Relaxed structures from a DFT study of SiMe3(OMe) adsorbed on amorphous SiO2 with 2.1 OSiMe3 and 2.1 OH per nm²

They can include metastable forms and reference structures, such as a clean host or a free molecule. Learned potentials proposed many of the starting structures, and made any amorphous part.

A slab (C13H48O61Si33), relaxed in r2SCAN+rVV10 with the first 34 atoms held:
155
Lattice="12.0481 0 0 -0.1842 12.0409 0 0 0 35" pbc="T T F"
H 6.495 8.504 5
H 1.397 2.37 5.221
H 5.891 4.253 5.189
H 11.44 11.547 5.236
O 0.269 11.591 5.618
O 0.771 2.226 5.933
O 8.161 3.645 6.092
H 10.633 4.226 6.212
Si 6.606 3.958 6.436
Si 6.571 8.685 6.449
Si 0.771 0.764 6.654
O 7.192 10.182 6.744
H 2.94 4.14 6.884
Si 9.444 3.98 7.027
O 5.941 2.668 7.147
O 7.549 7.546 7.092
O 5.076 8.57 7.086
O 2.237 0.405 7.21
O 6.488 5.182 7.481
O 9.145 0.083 7.704
O 11.695 0.874 7.784
O 9.067 5.368 7.81
O 3.884 10.753 7.875
O 9.703 2.679 7.951
Si 7.654 6.183 7.968
Si 7.948 10.878 8
Si 3.326 0.06 8.346
Si 10.2 1.178 8.301
Si 4.285 9.267 8.312
O 8.806 9.659 8.647
O 2.967 8.441 8.835
O 6.863 11.426 9.101
O 5.329 9.28 9.562
O 2.308 11.819 9.685
Si 3.015 4.285 8.327
O 3.031 5.884 8.435
O 4.476 1.161 8.663
Si 5.368 2.513 8.667
O 4.38 3.738 8.994
O 1.802 3.582 9.146
O 7.342 6.417 9.544
Si 2.857 7.009 9.546
O 6.546 2.639 9.79
O 10.337 1.083 9.909
O 1.403 6.765 10.223
Si 9.202 9.474 10.209
O 10.699 9.99 10.453
O 11.743 3.238 10.581
O 4.133 7.015 10.562
Si 1.311 3.293 10.667
O 9.014 7.966 10.724
Si 7.097 11.47 10.713
O 9.06 3.154 10.808
Si 4.958 8.39 10.899
Si 10.466 2.326 10.954
Si 7.606 2.445 11.003
Si 7.673 7.086 10.978
Si 2.006 0.273 11.139
O 7.902 0.863 11.079
O 8.185 10.36 11.088
O 1.972 1.906 11.222
O 0.329 11.78 11.365
O 6.395 7.975 11.486
O 1.726 4.564 11.62
Si 1.175 6.103 11.686
O 5.847 11.251 11.722
O 3.953 9.228 11.847
Si 11.4 10.578 11.781
O 7.983 6.078 12.196
O 11.706 6.12 12.259
O 2.749 11.604 12.266
O 0.178 9.316 12.374
O 10.74 1.792 12.452
O 7.105 2.835 12.502
O 1.951 7.166 12.659
O 10.308 11.222 12.798
Si 3.346 10.252 12.943
Si 1.126 8.419 13.333
Si 5.931 11.289 13.376
Si 10.236 0.645 13.484
O 8.702 1.036 13.802
Si 7.322 1.871 13.809
Si 8.216 6.474 13.773
H 4.688 7.425 13.759
H 7.409 9.594 13.841
O 6.127 0.79 13.851
Si 11.365 6.333 13.858
O 2.245 9.467 13.86
O 4.54 10.671 13.932
O 9.805 6.578 14.025
O 7.209 10.546 13.979
O 7.599 7.931 14.132
H 2.362 3.442 14.19
H 1.035 2.287 14.369
O 0.146 7.664 14.385
H 7.512 4.483 14.694
O 11.843 5.045 14.662
H 6.818 7.883 14.749
O 7.491 5.449 14.773
C 4.472 7.196 14.804
O 11.056 0.674 14.868
C 1.69 2.972 14.913
H 4.467 6.11 14.923
H 10.798 9.53 14.887
O 7.243 2.802 15.121
H 3.492 7.603 15.051
H 9.225 10.103 15.418
H 2.296 2.374 15.599
O 5.485 7.782 15.613
C 10.275 10.014 15.708
H 4.369 3.563 15.756
Si 0.67 4.243 15.807
H 1.325 11.227 15.834
H 2.506 5.89 16.122
Si 10.962 11.674 16.172
H 5.203 0.681 16.439
H 10.795 2.84 16.428
H 5.339 4.886 16.425
H 3.88 10.314 16.393
Si 6.53 2.757 16.64
C 5.033 3.849 16.574
H 10.324 9.339 16.568
H 7.061 10.042 16.614
C 1.712 5.474 16.741
C 0.707 11.599 16.656
H 6.871 0.3 16.857
H 1.266 0.545 16.936
C 6.056 1.003 17.041
C 11.495 3.477 16.972
H 2.873 8.993 16.988
H 1.094 6.3 17.103
Si 5.287 8.423 17.143
H 9.096 0.537 17.192
C 3.802 9.542 17.161
H 7.726 8.629 17.43
C 6.885 9.327 17.42
H 4.465 3.794 17.505
H 10.921 4.248 17.491
H 8.095 4.442 17.486
H 0.857 10.93 17.508
C 10.087 0.272 17.568
H 2.181 5 17.607
H 11.994 2.865 17.727
C 7.774 3.455 17.828
H 8.659 2.825 17.923
H 5.779 0.916 18.096
H 10.498 1.142 18.079
H 3.71 10.036 18.132
H 4.16 6.475 18.19
H 9.765 11.518 18.306
H 5.913 6.37 18.389
C 5.063 7.055 18.39
H 6.883 9.87 18.368
H 7.333 3.568 18.822
H 4.97 7.473 19.397

A slab (C13H48O61Si33), relaxed in r2SCAN+rVV10 with the first 34 atoms held:
155
Lattice="12.0481 0 0 -0.1842 12.0409 0 0 0 35" pbc="T T F"
H 6.495 8.504 5
H 1.397 2.37 5.221
H 5.891 4.253 5.189
H 11.44 11.547 5.236
O 0.269 11.591 5.618
O 0.771 2.226 5.933
O 8.161 3.645 6.092
H 10.633 4.226 6.212
Si 6.606 3.958 6.436
Si 6.571 8.685 6.449
Si 0.771 0.764 6.654
O 7.192 10.182 6.744
H 2.94 4.14 6.884
Si 9.444 3.98 7.027
O 5.941 2.668 7.147
O 7.549 7.546 7.092
O 5.076 8.57 7.086
O 2.237 0.405 7.21
O 6.488 5.182 7.481
O 9.145 0.083 7.704
O 11.695 0.874 7.784
O 9.067 5.368 7.81
O 3.884 10.753 7.875
O 9.703 2.679 7.951
Si 7.654 6.183 7.968
Si 7.948 10.878 8
Si 3.326 0.06 8.346
Si 10.2 1.178 8.301
Si 4.285 9.267 8.312
O 8.806 9.659 8.647
O 2.967 8.441 8.835
O 6.863 11.426 9.101
O 5.329 9.28 9.562
O 2.308 11.819 9.685
Si 3.015 4.286 8.327
O 3.029 5.884 8.438
O 4.475 1.161 8.663
Si 5.368 2.514 8.667
O 4.38 3.738 8.994
O 1.801 3.583 9.146
O 7.341 6.416 9.545
Si 2.856 7.01 9.549
O 6.545 2.64 9.791
O 10.34 1.086 9.909
O 1.404 6.767 10.23
Si 9.203 9.474 10.209
O 10.7 9.989 10.454
O 11.743 3.245 10.583
O 4.132 7.017 10.565
Si 1.311 3.297 10.668
O 9.012 7.965 10.724
Si 7.098 11.471 10.713
O 9.061 3.157 10.807
Si 4.957 8.392 10.899
Si 10.467 2.329 10.953
Si 7.607 2.446 11.003
Si 7.67 7.087 10.978
Si 2.007 0.276 11.139
O 7.904 0.864 11.077
O 8.187 10.361 11.088
O 1.969 1.908 11.221
O 0.334 11.776 11.369
O 6.395 7.979 11.484
O 1.733 4.566 11.621
Si 1.184 6.105 11.696
O 5.851 11.253 11.724
O 3.953 9.233 11.846
Si 11.402 10.575 11.784
O 7.973 6.084 12.203
O 11.721 6.115 12.281
O 2.758 11.615 12.265
O 10.742 1.794 12.449
O 0.177 9.311 12.375
O 7.106 2.836 12.502
O 1.963 7.172 12.663
O 10.311 11.222 12.799
Si 3.351 10.262 12.941
Si 1.136 8.426 13.334
Si 5.937 11.291 13.378
Si 10.239 0.647 13.482
O 8.705 1.039 13.801
Si 7.325 1.874 13.811
Si 8.218 6.497 13.774
H 4.689 7.467 13.783
O 6.131 0.793 13.853
Si 11.357 6.362 13.87
O 2.246 9.483 13.857
H 7.396 9.589 13.858
O 4.545 10.673 13.932
O 9.806 6.678 13.991
O 7.213 10.547 13.982
O 7.555 7.932 14.142
H 2.322 3.52 14.198
H 1.023 2.337 14.398
O 0.17 7.671 14.398
H 7.565 4.483 14.69
O 11.761 5.071 14.711
O 7.561 5.447 14.792
C 4.443 7.236 14.821
H 6.786 7.868 14.773
O 11.06 0.68 14.865
C 1.669 3.039 14.931
H 4.379 6.151 14.927
H 10.832 9.541 14.904
O 7.247 2.805 15.122
H 3.481 7.689 15.056
H 9.241 10.089 15.412
H 2.296 2.459 15.613
H 4.394 3.692 15.689
O 5.469 7.759 15.655
C 10.289 10.02 15.716
Si 0.631 4.287 15.837
H 1.314 11.26 15.905
H 2.417 5.995 16.117
Si 10.944 11.693 16.18
H 5.119 0.767 16.397
H 5.399 4.977 16.381
H 3.858 10.31 16.369
H 10.792 2.849 16.466
C 5.05 3.952 16.522
Si 6.502 2.804 16.626
H 10.339 9.351 16.58
H 7.031 10.067 16.611
C 0.678 11.645 16.706
C 1.659 5.541 16.756
H 6.747 0.341 16.919
H 1.221 0.602 16.968
C 5.948 1.075 17.038
C 11.491 3.485 17.013
H 2.852 9.009 17.011
H 9.043 0.551 17.126
H 1.027 6.34 17.151
Si 5.269 8.442 17.168
C 3.784 9.561 17.159
H 4.457 3.919 17.44
H 7.711 8.669 17.442
C 6.863 9.359 17.426
C 10.022 0.292 17.539
H 8.104 4.442 17.489
H 10.913 4.236 17.556
H 2.173 5.07 17.598
H 0.816 10.999 17.577
H -0.037 2.865 17.748
C 7.745 3.469 17.834
H 8.607 2.812 17.953
H 5.609 1.029 18.076
H 10.412 1.165 18.06
H 3.7 10.084 18.116
H 4.145 6.515 18.25
H 9.676 11.54 18.276
C 5.046 7.101 18.444
H 6.86 9.913 18.368
H 5.898 6.418 18.457
H 7.287 3.607 18.817
H 4.948 7.536 19.442

A slab (C13H48O61Si33), relaxed in r2SCAN+rVV10 with the first 34 atoms held:
155
Lattice="12.0481 0 0 -0.1842 12.0409 0 0 0 35" pbc="T T F"
H 6.495 8.504 5
H 1.397 2.37 5.221
H 5.891 4.253 5.189
H 11.44 11.547 5.236
O 0.269 11.591 5.618
O 0.771 2.226 5.933
O 8.161 3.645 6.092
H 10.633 4.226 6.212
Si 6.606 3.958 6.436
Si 6.571 8.685 6.449
Si 0.771 0.764 6.654
O 7.192 10.182 6.744
H 2.94 4.14 6.884
Si 9.444 3.98 7.027
O 5.941 2.668 7.147
O 7.549 7.546 7.092
O 5.076 8.57 7.086
O 2.237 0.405 7.21
O 6.488 5.182 7.481
O 9.145 0.083 7.704
O 11.695 0.874 7.784
O 9.067 5.368 7.81
O 3.884 10.753 7.875
O 9.703 2.679 7.951
Si 7.654 6.183 7.968
Si 7.948 10.878 8
Si 3.326 0.06 8.346
Si 10.2 1.178 8.301
Si 4.285 9.267 8.312
O 8.806 9.659 8.647
O 2.967 8.441 8.835
O 6.863 11.426 9.101
O 5.329 9.28 9.562
O 2.308 11.819 9.685
Si 3.013 4.283 8.325
O 3.008 5.88 8.446
O 4.472 1.163 8.662
Si 5.363 2.514 8.661
O 4.382 3.743 8.992
O 1.804 3.557 9.13
O 7.35 6.42 9.545
Si 2.848 7.012 9.552
O 6.55 2.634 9.77
O 10.334 1.087 9.909
O 1.391 6.785 10.231
Si 9.197 9.488 10.213
O 10.677 10.037 10.473
O 11.748 3.236 10.564
O 4.13 7.012 10.561
Si 1.316 3.287 10.654
O 9.026 7.976 10.72
Si 7.09 11.477 10.714
O 9.055 3.165 10.787
Si 10.462 2.339 10.942
Si 4.965 8.381 10.9
Si 7.606 2.447 10.982
Si 7.691 7.087 10.978
Si 2.005 0.276 11.138
O 7.908 0.865 11.075
O 8.166 10.355 11.096
O 1.989 1.911 11.226
O 0.313 11.826 11.358
O 6.402 7.959 11.49
O 1.73 4.568 11.59
Si 1.156 6.095 11.682
O 5.838 11.27 11.723
Si 11.389 10.627 11.795
O 3.966 9.215 11.856
O 8.037 6.079 12.184
O 11.691 6.07 12.267
O 2.728 11.579 12.266
O 10.723 1.831 12.447
O 0.191 9.369 12.36
O 7.076 2.843 12.465
O 1.909 7.16 12.674
O 10.321 11.27 12.843
Si 3.345 10.236 12.945
Si 1.092 8.433 13.322
Si 5.924 11.306 13.377
Si 10.234 0.707 13.507
O 8.694 1.091 13.823
Si 7.298 1.905 13.786
Si 8.253 6.439 13.77
H 7.483 9.66 13.772
O 6.122 0.804 13.861
Si 11.399 6.278 13.878
O 2.25 9.436 13.861
O 4.536 10.678 13.929
H 3.083 4.918 14.028
O 7.213 10.576 13.978
O 9.826 6.287 14.113
H 5.065 6.973 14.053
O 7.808 7.966 14.103
H 2.468 3.273 14.157
O 0.048 7.709 14.335
H 7.303 4.549 14.641
C 2.736 4.162 14.735
O 0.035 5.097 14.714
O 7.346 5.518 14.721
H 7.069 7.995 14.77
O 11.056 0.794 14.886
O 7.173 2.896 15.049
H 3.817 7.845 14.969
H 10.823 9.621 14.979
C 4.716 7.232 15.054
H 1.459 11.277 15.249
H 3.582 3.898 15.376
H 4.485 6.305 15.585
H 9.354 10.303 15.647
Si 1.285 4.746 15.742
O 5.752 7.951 15.716
C 10.422 10.163 15.833
Si 11.254 11.795 16.135
H 0.261 2.588 16.245
H 2.05 7.089 16.17
C 1.059 11.665 16.186
H 1.704 0.596 16.372
H 4.167 10.481 16.472
H 7.8 0.349 16.551
H 9.718 2.944 16.633
Si 7.271 2.755 16.714
H 10.522 9.514 16.708
H 7.369 10.185 16.718
C 1.678 6.255 16.765
H 6.085 0.596 16.86
C 0.676 3.392 16.853
H 8.967 4.516 16.92
H 5.867 4.75 16.957
H 1.381 10.987 16.98
C 7.086 0.95 17.119
H 3.179 9.178 17.128
H 4.907 3.28 17.208
C 8.924 3.455 17.182
Si 5.581 8.598 17.247
H 0.783 6.598 17.29
C 4.109 9.735 17.267
C 5.87 3.756 17.409
H 1.476 2.978 17.473
H 11.934 3.754 17.514
H 2.433 6.014 17.518
H 8.021 8.745 17.499
C 7.197 9.462 17.516
C 10.818 0.433 17.757
H 9.731 0.522 17.774
H 11.245 1.404 18.005
H 7.251 0.751 18.18
H 9.132 3.351 18.25
H 4.034 10.256 18.226
H 4.491 6.604 18.281
H 5.963 3.877 18.491
C 5.349 7.242 18.505
H 7.226 9.992 18.47
H 10.915 11.773 18.549
H 6.233 6.605 18.567
H 5.181 7.678 19.494

A slab (C13H48O61Si33), relaxed in r2SCAN+rVV10 with the first 34 atoms held:
155
Lattice="12.0481 0 0 -0.1842 12.0409 0 0 0 35" pbc="T T F"
H 6.495 8.504 5
H 1.397 2.37 5.221
H 5.891 4.253 5.189
H 11.44 11.547 5.236
O 0.269 11.591 5.618
O 0.771 2.226 5.933
O 8.161 3.645 6.092
H 10.633 4.226 6.212
Si 6.606 3.958 6.436
Si 6.571 8.685 6.449
Si 0.771 0.764 6.654
O 7.192 10.182 6.744
H 2.94 4.14 6.884
Si 9.444 3.98 7.027
O 5.941 2.668 7.147
O 7.549 7.546 7.092
O 5.076 8.57 7.086
O 2.237 0.405 7.21
O 6.488 5.182 7.481
O 9.145 0.083 7.704
O 11.695 0.874 7.784
O 9.067 5.368 7.81
O 3.884 10.753 7.875
O 9.703 2.679 7.951
Si 7.654 6.183 7.968
Si 7.948 10.878 8
Si 3.326 0.06 8.346
Si 10.2 1.178 8.301
Si 4.285 9.267 8.312
O 8.806 9.659 8.647
O 2.967 8.441 8.835
O 6.863 11.426 9.101
O 5.329 9.28 9.562
O 2.308 11.819 9.685
Si 3.021 4.283 8.323
O 3.042 5.881 8.436
O 4.475 1.159 8.661
Si 5.366 2.511 8.661
O 4.385 3.738 8.995
O 1.81 3.56 9.125
O 7.348 6.42 9.541
Si 2.862 7.009 9.545
O 6.553 2.629 9.769
O 10.347 1.098 9.908
O 1.402 6.766 10.206
Si 9.173 9.494 10.222
O 10.641 10.071 10.489
O 11.766 3.241 10.573
O 4.134 7.019 10.566
Si 1.335 3.289 10.654
O 9.026 7.978 10.71
Si 7.08 11.506 10.705
O 9.064 3.184 10.76
Si 10.468 2.358 10.933
Si 4.984 8.375 10.91
Si 7.623 2.458 10.97
Si 7.71 7.064 10.979
Si 1.994 0.274 11.135
O 7.942 0.876 11.053
O 8.124 10.353 11.111
O 1.999 1.907 11.221
O 0.293 11.846 11.364
O 6.418 7.935 11.505
O 1.771 4.566 11.581
Si 1.173 6.085 11.661
O 5.808 11.37 11.702
Si 11.371 10.645 11.805
O 4.016 9.219 11.892
O 8.082 6.023 12.148
O 11.706 6.031 12.229
O 2.704 11.554 12.254
O 0.169 9.388 12.364
O 10.691 1.862 12.451
O 7.104 2.845 12.457
O 1.893 7.178 12.645
O 10.301 11.289 12.862
Si 3.326 10.225 12.956
Si 1.059 8.427 13.315
Si 5.854 11.378 13.353
Si 10.231 0.739 13.516
H 7.936 10.523 13.5
Si 8.386 6.409 13.722
O 8.659 1.021 13.804
Si 7.31 1.933 13.796
O 6.105 0.857 13.879
Si 11.465 6.193 13.856
O 8.334 8.011 13.929
H 7.509 8.51 13.939
O 2.229 9.421 13.855
O 7.059 10.435 13.896
O 4.494 10.742 13.939
H 3.251 5.143 13.951
O 9.904 6.003 14.115
H 2.922 3.435 14.246
H 5.148 6.618 14.325
O -0.005 7.685 14.294
O 0.254 5.082 14.644
C 3.037 4.409 14.729
H 7.256 4.692 14.654
O 7.352 5.657 14.692
H 5.475 8.318 14.712
H 3.814 7.71 14.767
O 11.034 0.849 14.896
H 1.431 11.572 14.945
O 7.25 2.938 15.044
C 4.856 7.448 14.967
H 10.684 9.693 15.013
H 3.91 4.369 15.386
Si 1.52 4.864 15.701
C 10.445 10.232 15.929
H 9.36 10.374 15.949
C 1.13 11.705 15.985
H 2.105 7.259 16.108
Si 11.33 11.856 16.123
H 0.653 2.633 16.194
O 5.023 7.06 16.319
H 6.977 9.619 16.279
H 1.813 0.559 16.361
H 9.866 2.989 16.536
H 3.929 9.969 16.53
H 1.512 10.849 16.547
H 7.995 0.369 16.573
Si 7.416 2.789 16.712
C 1.766 6.412 16.706
C 0.996 3.468 16.807
H 9.109 4.558 16.826
H 10.691 9.572 16.766
H 6.271 0.605 16.863
H 7.784 8.243 17.029
C 7.267 0.975 17.119
C 9.085 3.501 17.104
H 5.987 4.777 17.059
H 0.837 6.702 17.205
C 6.999 8.99 17.172
H 5.069 3.28 17.276
H 1.811 3.117 17.444
H 0.167 3.772 17.451
C 6.031 3.763 17.467
H 2.528 6.234 17.469
Si 5.349 8.181 17.492
C 4.013 9.487 17.509
C 11.048 0.537 17.774
H 3.04 9.057 17.756
H 9.967 0.628 17.889
H 11.496 1.515 17.947
H 7.286 9.629 18.012
H 7.422 0.796 18.186
H 9.33 3.418 18.165
H 4.232 10.27 18.241
H 6.153 3.839 18.551
H 11.222 11.904 18.557
H 6.213 6.509 19.093
C 5.384 7.22 19.085
H 4.46 6.657 19.233
H 5.51 7.888 19.941
